Relaxed structures: CsAgF3

In CsAgF3, one Ag atom in 6 was replaced by Ni or Cu. All runs used one cell of 30 atoms, in which the atoms and the lattice relaxed.

CsAgF3 (C2/m), relaxed in PBEsol:
{"group": "C2/m", "cell": {"a": 8.928, "b": 8.917, "c": 4.339, "beta": 90.01}, "sites": [["Ag", "2c", 0, 0, 0.5], ["Ag", "2d", 0, 0.5, 0.5], ["Cs", "4e", 0.25, 0.25, 0], ["F", "2a", 0, 0, 0], ["F", "2b", 0, 0.5, 0], ["F", "4h", 0, 0.2656, 0.5], ["F", "4i", 0.2341, 0, 0.5001]]}

CsAgF3 (started in C2/m), relaxed in r2SCAN:
{"group": "Cmmm", "cell": {"a": 8.982, "b": 8.991, "c": 4.349}, "sites": [["Ag", "2c", 0, 0.5, 0.5], ["Ag", "2d", 0, 0, 0.5], ["Cs", "4e", 0.25, 0.25, 0], ["F", "2a", 0, 0, 0], ["F", "2b", 0, 0.5, 0], ["F", "4h", 0.2333, 0.5, 0.5], ["F", "4j", 0, 0.233, 0.5]]}

CsAgF3 (C2/m), relaxed in HSE06 (doubtful: the cells may be in different spin or electronic states, so their differences needn't come from the stated change):
{"group": "C2/m", "cell": {"a": 9.419, "b": 9.418, "c": 4.251, "beta": 90.01}, "sites": [["Ag", "2c", 0, 0, 0.5], ["Ag", "2d", 0, 0.5, 0.5], ["Cs", "4e", 0.25, 0.25, 0], ["F", "2a", 0, 0, 0], ["F", "2b", 0, 0.5, 0], ["F", "4h", 0, 0.2829, 0.5], ["F", "4i", 0.2171, 0, 0.5002]]}

Ni substituting for Ag in CsAgF3 (C2/m), 1 in 6, relaxed in PBEsol:
{"group": "C2/m", "cell": {"a": 12.376, "b": 8.801, "c": 9.851, "beta": 109.33}, "sites": [["Ag", "2b", 0, 0.5, 0], ["Ag", "4i", 0.1657, 0, 0.6701], ["Ag", "4i", 0.171, 0.5, 0.6772], ["Cs", "4e", 0.25, 0.25, 0], ["Cs", "8j", 0.0851, 0.2532, 0.3383], ["F", "2c", 0, 0, 0.5], ["F", "2d", 0, 0.5, 0.5], ["F", "4g", 0, 0.2085, 0], ["F", "4i", 0.0685, 0, 0.8598], ["F", "4i", 0.0857, 0.5, 0.8382], ["F", "4i", 0.1466, 0, 0.1441], ["F", "4i", 0.1653, 0.5, 0.163], ["F", "4i", 0.2487, 0, 0.4843], ["F", "8j", 0.1673, 0.2411, 0.6741], ["Ni", "2a", 0, 0, 0]]}

Ni substituting for Ag in CsAgF3 (C2/m), 1 in 6, relaxed in r2SCAN:
{"group": "C2/m", "cell": {"a": 12.485, "b": 8.821, "c": 9.924, "beta": 109.13}, "sites": [["Ag", "2b", 0, 0.5, 0], ["Ag", "4i", 0.1661, 0, 0.6696], ["Ag", "4i", 0.1713, 0.5, 0.6776], ["Cs", "4e", 0.25, 0.25, 0], ["Cs", "8j", 0.0849, 0.2543, 0.3395], ["F", "2c", 0, 0, 0.5], ["F", "2d", 0, 0.5, 0.5], ["F", "4g", 0, 0.2062, 0], ["F", "4i", 0.068, 0, 0.862], ["F", "4i", 0.0858, 0.5, 0.8391], ["F", "4i", 0.1424, 0, 0.1402], ["F", "4i", 0.1652, 0.5, 0.163], ["F", "4i", 0.2479, 0, 0.4841], ["F", "8j", 0.1681, 0.2434, 0.6747], ["Ni", "2a", 0, 0, 0]]}

Ni substituting for Ag in CsAgF3 (C2/m), 1 in 6, relaxed in HSE06 (doubtful: the cells may be in different spin or electronic states, so their differences needn't come from the stated change):
{"group": "C2/m", "cell": {"a": 12.607, "b": 9.191, "c": 10.133, "beta": 111.08}, "sites": [["Ag", "2b", 0, 0.5, 0], ["Ag", "4i", 0.1634, 0, 0.6645], ["Ag", "4i", 0.169, 0.5, 0.6814], ["Cs", "4e", 0.25, 0.25, 0], ["Cs", "8j", 0.0887, 0.2595, 0.343], ["F", "2c", 0, 0, 0.5], ["F", "2d", 0, 0.5, 0.5], ["F", "4g", 0, 0.1946, 0], ["F", "4i", 0.0601, 0, 0.8652], ["F", "4i", 0.0848, 0.5, 0.8437], ["F", "4i", 0.1427, 0, 0.1335], ["F", "4i", 0.1729, 0.5, 0.1701], ["F", "4i", 0.2454, 0, 0.4722], ["F", "8j", 0.1624, 0.2231, 0.6722], ["Ni", "2a", 0, 0, 0]]}

Cu substituting for Ag in CsAgF3 (C2/m), 1 in 6, spin-polarized, relaxed in PBEsol:
{"group": "C2/m", "cell": {"a": 12.412, "b": 8.8, "c": 9.928, "beta": 110.43}, "sites": [["Ag", "2b", 0, 0.5, 0], ["Ag", "4i", 0.1652, 0, 0.6678], ["Ag", "4i", 0.1714, 0.5, 0.6731], ["Cs", "4e", 0.25, 0.25, 0], ["Cs", "8j", 0.0829, 0.2522, 0.3323], ["Cu", "2a", 0, 0, 0], ["F", "2c", 0, 0, 0.5], ["F", "2d", 0, 0.5, 0.5], ["F", "4g", 0, 0.26, 0], ["F", "4i", 0.0687, 0, 0.8597], ["F", "4i", 0.0914, 0.5, 0.827], ["F", "4i", 0.15, 0, 0.1488], ["F", "4i", 0.1693, 0.5, 0.1676], ["F", "4i", 0.2488, 0.5, 0.5172], ["F", "8j", 0.1668, 0.2369, 0.6695]]}
